Relaxed point defects in H2C5Si5 (P3m1)

Each is one defect in a periodic cell, named by the atoms that it adds and removes. Nearby atoms may have rearranged, and its site needn't be the most stable one. Unless it was free, the lattice is the bulk crystal's, which may come from another functional.

One Si vacancy (C45H18Si44, charge -2, atomic moments summing to 1.1 μB), relaxed in r2SCAN+rVV10:
107
Lattice="9.2382 0 0 4.6191 8.0005 0 0 0 14.9639" pbc="T T T"
H 6.16 0 0.028
H 9.236 0.013 0.019
H 4.627 2.64 0.006
H 7.709 2.658 0.019
H 10.767 2.66 0.015
H 6.181 5.347 0.01
H 9.24 5.341 0.025
H 12.299 5.354 0.007
H 7.705 7.998 0.026
C 0.003 0.004 1.122
C 3.083 0.001 1.128
C 6.161 0.001 1.13
C 1.542 2.668 1.117
C 4.622 2.664 1.107
C 7.703 2.668 1.121
C 6.165 5.338 1.112
C 9.241 5.337 1.128
C 12.316 5.339 1.108
Si 1.539 0.89 1.715
Si 4.619 0.89 1.717
Si 7.699 0.889 1.716
Si 3.083 3.557 1.696
Si 6.155 3.556 1.699
Si 9.239 3.555 1.714
Si 4.619 6.219 1.7
Si 7.698 6.222 1.717
Si 10.778 6.221 1.717
C 1.537 0.886 3.602
C 4.615 0.886 3.611
C 7.692 0.885 3.605
C 3.081 3.556 3.579
C 6.149 3.556 3.584
C 9.234 3.553 3.602
C 4.615 6.212 3.585
C 7.694 6.219 3.611
C 10.774 6.219 3.612
Si 3.073 0.002 4.239
Si 6.16 0.001 4.24
Si 9.237 0.005 4.242
Si 4.616 2.673 4.233
Si 7.702 2.664 4.242
Si 10.773 2.665 4.242
Si 3.082 5.328 4.233
Si 6.152 5.329 4.236
Si 9.236 5.326 4.239
C 1.656 2.736 6.055
C 4.619 2.66 6.124
C 7.563 2.747 6.058
C 6.162 5.337 6.127
C 9.236 5.335 6.125
C 12.311 5.338 6.125
C 4.619 7.838 6.058
C 7.697 7.999 6.125
C 10.772 7.998 6.126
Si 3.048 1.78 6.741
Si 6.186 1.777 6.747
Si 4.62 4.447 6.734
Si 7.707 4.426 6.742
Si 10.763 4.419 6.741
Si 6.146 7.13 6.743
Si 9.236 7.111 6.739
Si 12.327 7.136 6.748
C 3.074 1.774 8.637
C 6.158 1.773 8.642
C 4.617 4.446 8.635
C 7.701 4.444 8.64
C 10.77 4.444 8.637
C 6.158 7.117 8.642
C 9.235 7.112 8.636
C 12.311 7.117 8.643
C 9.231 1.775 8.816
Si 1.499 0.914 9.247
Si 4.617 0.897 9.247
Si 9.237 3.512 9.247
Si 3.072 3.554 9.241
Si 6.166 3.554 9.244
Si 4.618 6.234 9.245
Si 7.692 6.222 9.248
Si 10.781 6.221 9.247
Si 7.736 0.913 9.252
C 1.568 0.88 11.19
C 4.621 0.894 11.157
C 7.674 0.879 11.194
C 3.081 3.561 11.153
C 6.162 3.56 11.154
C 9.24 3.591 11.19
C 4.621 6.231 11.155
C 7.699 6.227 11.158
C 10.78 6.228 11.157
Si 9.238 1.781 11.708
Si 4.619 4.449 11.742
Si 9.237 7.115 11.744
Si 3.083 1.779 11.761
Si 6.153 1.778 11.764
Si 7.699 4.451 11.762
Si 10.777 4.453 11.761
Si 6.162 7.115 11.763
Si 12.312 7.112 11.764
H 9.238 1.781 13.217
H 4.617 4.448 13.241
H 9.238 7.115 13.245
H 3.125 1.819 13.26
H 6.103 1.819 13.262
H 7.64 4.465 13.261
H 10.833 4.469 13.26
H 12.323 7.048 13.263
H 6.144 7.056 13.262

One Si vacancy (C45H18Si44, charge -4), relaxed in r2SCAN+rVV10:
107
Lattice="9.2382 0 0 4.6191 8.0005 0 0 0 14.9639" pbc="T T T"
H 9.235 0.019 0.03
H 4.616 2.638 0.007
H 7.715 2.654 0.03
H 10.754 2.653 0.03
H 6.179 5.345 0.009
H 9.232 5.325 0.034
H 12.291 5.345 0.007
H 7.69 7.998 0.034
H 10.775 7.998 0.032
C 9.235 0 1.132
C 4.617 2.661 1.108
C 7.696 2.664 1.131
C 10.774 2.664 1.132
C 6.16 5.334 1.11
C 9.235 5.33 1.136
C 12.311 5.335 1.108
C 7.694 7.999 1.136
C 10.775 7.999 1.133
Si 1.53 0.887 1.747
Si 4.613 0.888 1.731
Si 7.695 0.886 1.745
Si 9.232 3.547 1.746
Si 3.078 3.554 1.719
Si 6.149 3.554 1.72
Si 4.613 6.214 1.72
Si 7.69 6.217 1.733
Si 10.774 6.217 1.732
C 1.53 0.884 3.617
C 4.61 0.882 3.614
C 7.691 0.883 3.616
C 9.23 3.547 3.617
C 3.075 3.552 3.584
C 6.146 3.552 3.585
C 4.611 6.212 3.585
C 7.692 6.218 3.616
C 10.768 6.216 3.614
Si 4.613 2.674 4.249
Si 3.083 5.325 4.249
Si 3.062 0.003 4.254
Si 6.163 0.002 4.252
Si 9.232 0.002 4.313
Si 7.697 2.66 4.313
Si 10.768 2.66 4.315
Si 6.145 5.325 4.252
Si 9.232 5.315 4.254
C 3.075 0 6.128
C 4.618 2.645 6.134
C 1.627 2.718 6.087
C 7.601 2.719 6.087
C 6.172 5.343 6.135
C 9.234 5.329 6.128
C 12.298 5.345 6.134
C 4.615 7.89 6.088
C 10.771 7.998 6.127
Si 3.023 1.811 6.707
Si 6.213 1.808 6.706
Si 4.62 4.447 6.711
Si 7.698 4.378 6.706
Si 10.777 4.381 6.706
Si 6.101 7.148 6.706
Si 9.235 7.11 6.72
Si 12.369 7.146 6.706
C 3.08 1.777 8.631
C 6.159 1.777 8.631
C 4.621 4.449 8.629
C 7.703 4.447 8.633
C 10.775 4.449 8.631
C 6.161 7.117 8.633
C 9.238 7.113 8.63
C 12.315 7.116 8.631
C 9.239 1.781 8.92
Si 1.516 0.909 9.231
Si 4.622 0.904 9.223
Si 7.729 0.909 9.228
Si 9.242 3.53 9.232
Si 3.073 3.556 9.222
Si 6.173 3.555 9.222
Si 4.622 6.241 9.222
Si 7.692 6.221 9.225
Si 10.79 6.222 9.223
C 4.626 0.896 11.149
C 3.086 3.564 11.146
C 6.168 3.563 11.146
C 4.626 6.234 11.146
C 10.785 6.232 11.149
C 1.589 0.876 11.189
C 7.667 0.876 11.185
C 9.246 3.612 11.19
C 7.704 6.231 11.15
Si 9.243 1.785 11.637
Si 4.625 4.452 11.727
Si 9.243 7.118 11.729
Si 12.315 7.116 11.749
Si 3.092 1.781 11.752
Si 6.157 1.78 11.751
Si 7.704 4.458 11.751
Si 10.783 4.46 11.751
Si 6.169 7.117 11.75
H 9.24 1.781 13.158
H 4.625 4.453 13.227
H 12.332 7.043 13.249
H 9.243 7.118 13.231
H 3.146 1.831 13.252
H 6.102 1.83 13.25
H 7.63 4.476 13.251
H 10.854 4.481 13.252
H 6.148 7.045 13.251

One Si vacancy (C45H18Si44, charge -1, atomic moments summing to 0.5 μB), loosely relaxed in r2SCAN+rVV10:
107
Lattice="9.2382 0 0 4.6191 8.0005 0 0 0 14.9639" pbc="T T T"
H 6.157 0 0.025
H 9.238 0.012 0.017
H 4.63 2.644 0.009
H 7.707 2.661 0.016
H 10.77 2.662 0.014
H 6.177 5.346 0.014
H 9.24 5.344 0.025
H 12.304 5.357 0.009
H 7.706 7.998 0.025
C 0.003 0.004 1.119
C 3.084 0.002 1.128
C 6.161 0.002 1.128
C 1.543 2.67 1.117
C 4.625 2.666 1.111
C 7.703 2.669 1.119
C 6.165 5.339 1.116
C 9.241 5.339 1.128
C 12.319 5.341 1.112
Si 1.54 0.89 1.704
Si 4.62 0.89 1.712
Si 7.699 0.889 1.707
Si 3.084 3.559 1.689
Si 6.159 3.558 1.697
Si 9.239 3.557 1.703
Si 4.62 6.223 1.698
Si 7.698 6.223 1.714
Si 10.779 6.223 1.713
C 1.538 0.887 3.601
C 4.615 0.887 3.612
C 7.692 0.886 3.603
C 3.084 3.558 3.582
C 6.15 3.556 3.593
C 9.236 3.555 3.6
C 4.616 6.214 3.594
C 7.696 6.221 3.613
C 10.774 6.22 3.612
Si 3.076 0.002 4.236
Si 6.158 0 4.236
Si 9.236 0.008 4.222
Si 4.618 2.67 4.228
Si 7.704 2.662 4.22
Si 10.775 2.666 4.209
Si 3.08 5.332 4.229
Si 6.156 5.332 4.233
Si 9.238 5.331 4.236
C 1.7 2.763 6.041
C 4.62 2.667 6.121
C 7.542 2.757 6.054
C 6.157 5.334 6.125
C 9.235 5.335 6.127
C 12.317 5.337 6.121
C 4.617 7.818 6.056
C 7.696 7.998 6.127
C 10.772 7.998 6.128
Si 4.62 4.447 6.743
Si 9.236 7.112 6.748
Si 3.073 1.765 6.758
Si 6.17 1.765 6.762
Si 7.702 4.447 6.756
Si 10.764 4.449 6.757
Si 6.161 7.116 6.756
Si 12.312 7.128 6.761
C 3.073 1.772 8.641
C 6.155 1.772 8.645
C 4.616 4.445 8.637
C 7.698 4.444 8.643
C 10.769 4.444 8.64
C 6.157 7.113 8.644
C 9.234 7.111 8.64
C 12.309 7.113 8.646
C 9.228 1.772 8.752
Si 1.5 0.909 9.241
Si 7.73 0.909 9.248
Si 9.234 3.514 9.241
Si 3.072 3.554 9.249
Si 4.616 0.893 9.259
Si 6.162 3.554 9.252
Si 4.617 6.23 9.253
Si 7.693 6.222 9.259
Si 10.778 6.222 9.259
C 1.557 0.883 11.176
C 4.619 0.891 11.161
C 7.681 0.883 11.182
C 3.079 3.559 11.154
C 6.16 3.558 11.157
C 9.239 3.579 11.176
C 4.619 6.228 11.158
C 7.698 6.226 11.163
C 10.777 6.226 11.162
Si 9.237 1.78 11.727
Si 4.617 4.446 11.749
Si 3.078 1.777 11.761
Si 6.155 1.777 11.764
Si 7.699 4.447 11.762
Si 10.774 4.448 11.761
Si 6.159 7.115 11.762
Si 9.236 7.113 11.755
Si 12.312 7.113 11.764
H 9.239 1.781 13.233
H 4.616 4.445 13.246
H 3.109 1.807 13.259
H 6.116 1.809 13.262
H 7.656 4.456 13.26
H 10.814 4.458 13.259
H 6.146 7.072 13.261
H 9.235 7.113 13.254
H 12.321 7.063 13.262

One Si vacancy (C45H18Si44, charge -3, atomic moments summing to 0.5 μB), relaxed in r2SCAN+rVV10:
107
Lattice="9.2382 0 0 4.6191 8.0005 0 0 0 14.9639" pbc="T T T"
H 9.232 0.014 0.022
H 4.616 2.637 0.008
H 7.708 2.653 0.022
H 10.759 2.654 0.023
H 6.181 5.346 0.006
H 9.234 5.335 0.029
H 12.291 5.345 0.009
H 7.698 7.995 0.029
H 10.775 7.998 0.029
C 9.234 -0.001 1.124
C 4.616 2.661 1.109
C 7.696 2.663 1.124
C 10.772 2.663 1.124
C 6.16 5.334 1.107
C 9.236 5.332 1.131
C 12.311 5.333 1.11
C 7.696 7.999 1.131
C 10.776 7.999 1.13
Si 1.531 0.883 1.728
Si 4.614 0.886 1.723
Si 7.695 0.886 1.735
Si 9.23 3.55 1.727
Si 3.076 3.553 1.707
Si 6.15 3.555 1.707
Si 4.615 6.214 1.708
Si 7.691 6.217 1.723
Si 10.774 6.219 1.723
C 1.53 0.877 3.608
C 4.611 0.882 3.612
C 7.691 0.883 3.61
C 3.074 3.551 3.589
C 6.146 3.552 3.579
C 9.225 3.551 3.607
C 4.611 6.211 3.579
C 7.688 6.216 3.612
C 10.768 6.217 3.612
Si 6.163 0.003 4.247
Si 4.619 2.671 4.238
Si 10.758 2.655 4.245
Si 3.083 5.331 4.24
Si 6.143 5.324 4.247
Si 9.231 5.323 4.245
Si 7.686 7.999 4.245
Si 7.694 2.659 4.292
Si 13.848 7.998 4.298
C 1.676 2.749 6.058
C 4.61 2.656 6.127
C 7.611 2.726 6.078
C 6.169 5.34 6.134
C 9.227 5.335 6.125
C 12.302 5.334 6.128
C 4.623 7.896 6.081
C 7.692 7.991 6.126
C 10.774 7.999 6.127
Si 3.054 1.768 6.74
Si 6.219 1.798 6.719
Si 7.693 4.391 6.719
Si 10.759 4.433 6.739
Si 4.624 4.451 6.724
Si 6.103 7.137 6.717
Si 9.238 7.114 6.73
Si 12.368 7.154 6.717
C 3.077 1.775 8.639
C 6.162 1.777 8.632
C 4.619 4.447 8.632
C 7.702 4.446 8.636
C 10.772 4.447 8.639
C 6.159 7.117 8.637
C 9.237 7.113 8.633
C 12.317 7.118 8.632
C 9.244 1.784 8.878
Si 1.508 0.906 9.247
Si 4.626 0.9 9.234
Si 7.738 0.914 9.235
Si 9.236 3.524 9.248
Si 3.076 3.557 9.236
Si 6.171 3.555 9.231
Si 4.621 6.239 9.233
Si 7.69 6.221 9.234
Si 10.789 6.228 9.234
C 6.166 3.562 11.149
C 1.581 0.877 11.196
C 4.625 0.896 11.151
C 7.673 0.879 11.186
C 3.083 3.562 11.151
C 9.244 3.605 11.197
C 4.624 6.233 11.151
C 7.702 6.229 11.153
C 10.783 6.231 11.151
Si 9.242 1.784 11.676
Si 4.623 4.451 11.734
Si 9.24 7.117 11.734
Si 3.09 1.78 11.76
Si 6.157 1.78 11.754
Si 7.701 4.457 11.758
Si 10.781 4.459 11.76
Si 6.167 7.114 11.759
Si 12.315 7.116 11.755
H 9.238 1.781 13.19
H 4.619 4.448 13.233
H 9.241 7.118 13.236
H 3.143 1.828 13.259
H 6.099 1.824 13.255
H 7.629 4.474 13.258
H 10.851 4.48 13.259
H 6.147 7.044 13.258
H 12.325 7.044 13.255

One C vacancy (C44H18Si45, charge -2), loosely relaxed in r2SCAN+rVV10:
107
Lattice="9.2382 0 0 4.6191 8.0005 0 0 0 14.9639" pbc="T T T"
H 4.666 2.61 0.028
H 1.57 2.684 0
H 6.248 5.259 0.001
H 9.286 5.293 0.031
H 7.8 7.946 0.008
H 4.617 7.987 0.013
H 7.761 2.553 0.057
H 10.898 7.992 0.064
C 1.583 2.639 1.101
C 4.669 2.622 1.13
C 3.113 5.287 1.098
C 6.217 5.278 1.102
C 9.283 5.297 1.133
C 4.676 7.955 1.113
C 7.765 7.959 1.109
C 7.756 2.605 1.158
C 10.852 7.966 1.165
Si 4.679 0.844 1.731
Si 1.598 0.855 1.676
Si 3.121 3.512 1.71
Si 6.209 3.502 1.721
Si 9.283 3.516 1.725
Si 4.662 6.16 1.672
Si 7.737 6.184 1.714
Si 10.823 6.181 1.724
Si 7.782 0.829 1.786
C 1.619 0.877 3.543
C 4.649 6.127 3.536
C 4.689 0.84 3.621
C 3.113 3.51 3.604
C 6.207 3.491 3.608
C 9.271 3.526 3.615
C 7.717 6.19 3.605
C 10.81 6.182 3.615
C 7.81 0.814 3.696
Si 1.57 2.629 4.236
Si 4.658 2.625 4.239
Si 3.113 5.292 4.232
Si 6.176 5.283 4.23
Si 9.257 5.313 4.237
Si 7.735 7.983 4.237
Si 7.751 2.619 4.269
Si 4.816 7.873 4.291
Si 10.857 7.956 4.271
C 3.019 0.014 6.104
C 4.627 2.639 6.129
C 7.701 2.694 6.141
C 10.776 2.69 6.122
C 3.049 5.279 6.111
C 6.117 5.339 6.098
C 9.217 5.346 6.12
C 10.861 7.975 6.152
Si 5.675 7.23 6.518
Si 3.059 1.768 6.719
Si 6.186 1.769 6.735
Si 4.611 4.442 6.716
Si 10.75 4.448 6.723
Si 7.654 4.485 6.719
Si 9.21 7.13 6.729
Si 9.24 1.748 6.782
Si 12.505 7.039 6.827
C 3.045 1.808 8.628
C 6.138 1.803 8.639
C 4.587 4.472 8.627
C 7.656 4.495 8.625
C 10.74 4.479 8.634
C 9.194 7.145 8.629
C 6.072 7.177 8.587
C 9.2 1.85 8.705
C 12.257 7.129 8.715
Si 1.494 0.921 9.237
Si 4.587 0.924 9.234
Si 3.046 3.591 9.236
Si 6.128 3.593 9.234
Si 4.589 6.266 9.238
Si 7.615 6.294 9.187
Si 7.677 0.921 9.265
Si 9.196 3.612 9.259
Si 10.727 6.257 9.26
C 4.589 0.934 11.146
C 3.046 3.601 11.15
C 6.128 3.598 11.148
C 7.652 6.278 11.122
C 1.509 0.94 11.164
C 7.667 0.933 11.18
C 9.201 3.621 11.18
C 4.587 6.26 11.168
C 10.731 6.263 11.177
Si 3.047 1.821 11.744
Si 6.123 1.821 11.75
Si 4.586 4.483 11.748
Si 7.655 4.508 11.741
Si 6.122 7.157 11.745
Si 9.185 7.153 11.738
Si 9.206 1.831 11.754
Si 10.743 4.488 11.764
Si 12.281 7.147 11.755
H 3.07 1.828 13.242
H 6.101 1.831 13.247
H 4.587 4.455 13.245
H 7.627 4.53 13.24
H 6.146 7.145 13.243
H 9.156 7.165 13.237
H 9.209 1.831 13.253
H 10.777 4.469 13.261
H 12.277 7.139 13.253
H 3.062 5.271 14.962

One interstitial Si atom (C45H18Si46, charge +4), loosely relaxed in r2SCAN+rVV10:
109
Lattice="9.2382 0 0 4.6191 8.0005 0 0 0 14.9639" pbc="T T T"
H 7.694 2.685 0.007
H 10.39 2.839 0.006
H 4.992 2.877 0.006
H 6.171 5.315 0.005
H 9.225 5.319 0
H 7.656 7.59 -0.001
Si 3.085 1.782 0.169
C 3.07 0.071 1.008
C 1.599 2.62 1.005
C 4.557 2.629 1.004
C 7.697 2.657 1.111
C 6.15 5.334 1.109
C 9.247 5.336 1.103
C 12.316 5.372 1.084
C 10.811 7.979 1.085
C 13.83 7.983 1.092
Si 7.698 0.877 1.72
Si 4.61 6.225 1.72
Si 10.781 6.222 1.719
Si 1.42 0.818 1.773
Si 4.739 0.81 1.765
Si 6.206 3.58 1.758
Si 9.18 3.584 1.755
Si 3.073 3.698 1.765
Si 7.696 6.156 1.751
C 1.534 0.882 3.603
C 4.611 0.88 3.596
C 7.692 0.878 3.602
C 3.071 3.549 3.596
C 6.144 3.544 3.606
C 9.237 3.545 3.604
C 4.61 6.217 3.602
C 7.691 6.221 3.602
C 10.772 6.216 3.6
Si 7.693 2.647 4.253
Si 4.616 2.663 4.251
Si 10.77 2.664 4.254
Si 6.141 5.335 4.253
Si 9.245 5.335 4.253
Si 12.313 5.349 4.258
Si 7.694 7.991 4.254
Si 10.79 7.985 4.258
Si 13.837 7.986 4.26
C 1.538 2.663 6.123
C 4.614 2.662 6.121
C 7.695 2.665 6.121
C 3.076 5.33 6.126
C 6.158 5.329 6.121
C 9.234 5.329 6.121
C 4.617 7.997 6.128
C 7.696 7.997 6.123
C 10.775 7.997 6.126
Si 3.079 1.776 6.749
Si 6.163 1.776 6.751
Si 9.233 1.776 6.752
Si 4.621 4.447 6.751
Si 7.698 4.443 6.753
Si 10.776 4.448 6.751
Si 6.156 7.106 6.752
Si 9.241 7.106 6.751
Si 12.318 7.11 6.763
C 6.167 1.781 8.639
C 9.234 1.782 8.639
C 4.627 4.449 8.639
C 7.7 4.444 8.638
C 10.774 4.45 8.64
C 6.161 7.105 8.64
C 9.242 7.104 8.64
C 3.082 1.778 8.661
C 12.321 7.113 8.651
Si 1.518 0.876 9.225
Si 4.651 0.875 9.224
Si 3.084 3.59 9.224
Si 7.704 0.89 9.274
Si 6.167 3.56 9.265
Si 9.238 3.561 9.265
Si 4.623 6.226 9.274
Si 7.703 6.219 9.265
Si 10.786 6.227 9.273
C 1.535 0.887 11.17
C 4.642 0.885 11.171
C 7.708 0.896 11.187
C 3.087 3.58 11.171
C 6.167 3.562 11.17
C 9.246 3.563 11.17
C 4.629 6.229 11.186
C 7.708 6.226 11.169
C 10.787 6.229 11.182
Si 3.087 1.783 11.344
Si 6.175 1.795 11.774
Si 9.235 1.796 11.772
Si 7.704 4.448 11.769
Si 4.643 4.451 11.774
Si 10.766 4.453 11.772
Si 6.173 7.1 11.772
Si 9.239 7.098 11.772
Si 12.325 7.116 11.789
H 6.131 1.789 13.279
H 9.28 1.789 13.277
H 4.616 4.416 13.279
H 7.703 4.446 13.272
H 10.793 4.422 13.277
H 6.191 7.141 13.278
H 9.225 7.136 13.277
H 12.322 7.114 13.29
H 3.102 1.786 13.677
H 12.313 5.368 14.946
H 10.805 7.977 14.947
H 13.837 7.987 14.953

One interstitial Si atom (C45H18Si46, charge -2), loosely relaxed in r2SCAN+rVV10:
109
Lattice="9.2382 0 0 4.6191 8.0005 0 0 0 14.9639" pbc="T T T"
H 3.08 5.297 0.048
H 4.652 7.995 0.049
H 10.742 7.994 0.05
H 4.697 2.619 0.125
H 10.677 2.633 0.131
H 7.694 2.67 0.071
H 6.186 5.288 0.071
H 9.205 5.288 0.069
H 7.714 7.962 0.159
C 4.641 2.644 1.235
C 7.694 2.647 1.173
C 10.744 2.654 1.242
C 3.077 5.31 1.151
C 6.161 5.299 1.173
C 9.228 5.3 1.172
C 4.622 7.976 1.152
C 10.772 7.974 1.153
C 7.7 7.928 1.266
Si 7.693 0.86 1.725
Si 3.072 3.527 1.733
Si 4.616 6.194 1.727
Si 10.769 6.193 1.727
Si 1.54 0.857 1.751
Si 4.61 0.854 1.757
Si 6.158 3.528 1.776
Si 9.223 3.532 1.78
Si 7.693 6.176 1.783
C 1.525 0.86 3.648
C 7.687 0.862 3.627
C 3.068 3.531 3.637
C 4.611 6.194 3.627
C 10.764 6.194 3.628
C 4.613 0.86 3.651
C 6.156 3.532 3.657
C 9.214 3.534 3.659
C 7.687 6.178 3.663
Si 1.53 2.644 4.245
Si 4.612 2.644 4.246
Si 3.072 5.307 4.244
Si 4.612 7.975 4.246
Si 7.689 7.971 4.248
Si 10.77 7.975 4.247
Si 7.69 2.644 4.259
Si 6.156 5.306 4.261
Si 9.227 5.306 4.26
C 1.537 2.649 6.126
C 4.616 2.65 6.126
C 7.696 2.645 6.133
C 3.076 5.315 6.127
C 6.157 5.311 6.132
C 9.237 5.313 6.131
C 4.614 7.98 6.127
C 7.695 7.981 6.126
C 10.775 7.981 6.128
Si 3.081 1.763 6.742
Si 6.158 1.766 6.742
Si 9.237 1.764 6.742
Si 4.623 4.428 6.741
Si 7.697 4.424 6.749
Si 10.776 4.429 6.742
Si 6.159 7.091 6.734
Si 9.236 7.094 6.738
Si 12.317 7.096 6.743
C 3.085 1.771 8.612
C 6.166 1.772 8.612
C 9.238 1.772 8.612
C 4.629 4.439 8.613
C 7.703 4.431 8.636
C 10.776 4.438 8.615
C 6.166 7.095 8.604
C 9.238 7.094 8.608
C 12.322 7.103 8.62
Si 1.54 0.875 9.223
Si 4.635 0.874 9.224
Si 7.705 0.882 9.249
Si 3.088 3.565 9.235
Si 4.63 6.218 9.241
Si 7.707 6.216 9.246
Si 10.783 6.217 9.242
Si 6.161 3.544 9.252
Si 9.252 3.544 9.255
C 1.546 0.876 11.072
C 4.647 0.873 11.068
C 7.714 0.888 11.126
C 3.098 3.605 11.088
C 4.641 6.228 11.121
C 7.716 6.219 11.146
C 10.794 6.223 11.121
C 6.172 3.546 11.152
C 9.258 3.547 11.155
Si 3.091 1.809 11.699
Si 6.148 1.752 11.74
Si 4.627 4.448 11.746
Si 7.712 4.435 11.746
Si 6.17 7.13 11.726
Si 9.258 7.127 11.728
Si 12.331 7.109 11.718
Si 9.275 1.755 11.751
Si 10.798 4.443 11.754
H 6.141 1.716 13.232
H 9.197 1.709 13.236
H 7.701 4.444 13.244
H 4.672 4.568 13.228
H 10.731 4.562 13.236
H 6.145 7.134 13.221
H 9.274 7.126 13.223
H 12.327 7.101 13.217
Si 3.013 1.798 13.825
H 3.136 3.281 13.982

One interstitial Si atom (C45H18Si46, charge -4), loosely relaxed in r2SCAN+rVV10:
109
Lattice="9.2382 0 0 4.6191 8.0005 0 0 0 14.9639" pbc="T T T"
H 3.089 5.319 -0.001
C 4.607 2.664 1.044
C 9.248 5.332 1.046
C 10.782 7.983 1.045
C 1.548 2.656 1.086
C 7.696 2.655 1.061
C 3.081 5.324 1.101
C 6.15 5.32 1.081
C 4.625 7.985 1.082
C 7.707 7.988 1.058
Si 4.635 0.889 1.639
Si 9.235 3.553 1.649
Si 1.547 0.87 1.675
Si 7.694 0.87 1.662
Si 3.085 3.545 1.706
Si 6.144 3.529 1.662
Si 4.616 6.212 1.708
Si 7.7 6.2 1.653
Si 10.777 6.215 1.686
C 4.653 0.894 3.508
C 7.685 0.854 3.534
C 6.145 3.503 3.523
C 9.234 3.571 3.519
C 7.702 6.184 3.537
C 1.576 0.857 3.551
C 3.073 3.544 3.586
C 4.618 6.223 3.588
C 10.777 6.215 3.583
Si 7.76 7.984 4.117
Si 6.167 0.001 4.209
Si 4.607 2.648 4.236
Si 7.735 2.629 4.199
Si 10.725 2.631 4.214
Si 3.088 5.325 4.228
Si 6.154 5.273 4.152
Si 9.248 5.309 4.198
Si 9.253 0.051 4.252
C 7.938 7.982 5.898
C 6.161 5.142 5.977
C 6.176 0.001 6.112
C 9.053 0.057 6.11
Si 9.157 1.867 6.132
C 4.549 2.629 6.149
C 7.579 2.717 6.081
C 10.801 2.718 6.073
C 3.088 5.345 6.127
C 9.288 5.284 6.089
Si 6.115 1.788 6.739
Si 4.62 4.42 6.721
Si 10.808 4.435 6.739
Si 6.887 6.653 6.658
Si 9.296 7.082 6.715
Si 2.887 1.615 6.831
Si 7.713 4.416 6.75
Si 12.28 7.119 6.769
Si 1.042 0.114 7.463
C 9.252 7.157 8.638
C 6.163 1.789 8.663
C 7.696 4.402 8.665
C 4.628 4.496 8.657
C 10.772 4.457 8.665
C 12.279 7.127 8.691
C 3.094 1.809 8.765
C 9.244 1.768 8.871
Si 7.636 6.268 9.029
C 6.009 7.248 9.144
Si 4.63 0.915 9.293
Si 7.706 0.918 9.322
Si 9.226 3.54 9.288
Si 3.097 3.589 9.285
Si 6.16 3.571 9.264
Si 10.744 6.244 9.283
Si 4.542 6.245 9.399
Si 1.539 1.02 9.563
C 4.618 0.919 11.218
C 3.075 3.6 11.217
C 6.145 3.588 11.184
C 9.23 3.615 11.225
C 7.687 6.262 11.16
C 10.75 6.252 11.201
C 7.682 0.904 11.257
C 4.549 6.226 11.311
C 1.554 0.993 11.465
Si 6.15 1.811 11.805
Si 4.608 4.454 11.838
Si 7.682 4.514 11.764
Si 10.765 4.484 11.802
Si 6.149 7.13 11.776
Si 9.196 7.127 11.775
Si 3.122 1.847 11.893
Si 9.195 1.852 11.872
Si 12.261 7.133 11.855
H 6.135 1.86 13.305
H 4.645 4.352 13.334
H 7.631 4.456 13.269
H 10.798 4.497 13.306
H 6.152 7.005 13.287
H 9.246 7.137 13.283
H 3.316 1.943 13.376
H 9.045 1.917 13.365
H 12.193 7.131 13.354
H 1.58 2.655 14.949
H 4.567 2.688 14.909
H 7.687 2.652 14.924
H 6.118 5.338 14.944
H 9.268 5.378 14.909
H 10.771 7.945 14.908
H 4.638 7.958 14.945
H 7.7 7.975 14.92
